Relaxed crystal structures

HgSnSe (P21/m), relaxed in r2SCAN+rVV10:
{"group": "P2_1/m", "cell": {"a": 6.391, "b": 4.112, "c": 6.968, "beta": 111.07}, "sites": [["Hg", "2e", 0.0439, 0.25, 0.3608], ["Sn", "2e", 0.2426, 0.25, 0.002], ["Se", "2e", 0.5065, 0.25, 0.7609]]}

CdSnS (P21/m), relaxed in r2SCAN+rVV10:
{"group": "P2_1/m", "cell": {"a": 6.305, "b": 4.033, "c": 6.457, "beta": 114.63}, "sites": [["Cd", "2e", 0.1009, 0.25, 0.3988], ["Sn", "2e", 0.2243, 0.25, -0.021], ["S", "2e", 0.5053, 0.25, 0.7685]]}

HgGeSe (P21/m), relaxed in r2SCAN+rVV10:
{"group": "P2_1/m", "cell": {"a": 6.156, "b": 3.767, "c": 6.908, "beta": 107.46}, "sites": [["Hg", "2e", 0.0292, 0.25, 0.3387], ["Ge", "2e", 0.2576, 0.25, 0.0161], ["Se", "2e", 0.5096, 0.25, 0.768]]}

PbHgS (P21/m), relaxed in r2SCANh:
{"group": "P2_1/m", "cell": {"a": 6.537, "b": 4.141, "c": 7.487, "beta": 114.43}, "sites": [["Hg", "2e", 0.102, 0.25, 0.3946], ["Pb", "2e", 0.2464, 0.25, -0.0058], ["S", "2e", 0.5017, 0.25, 0.7865]]}
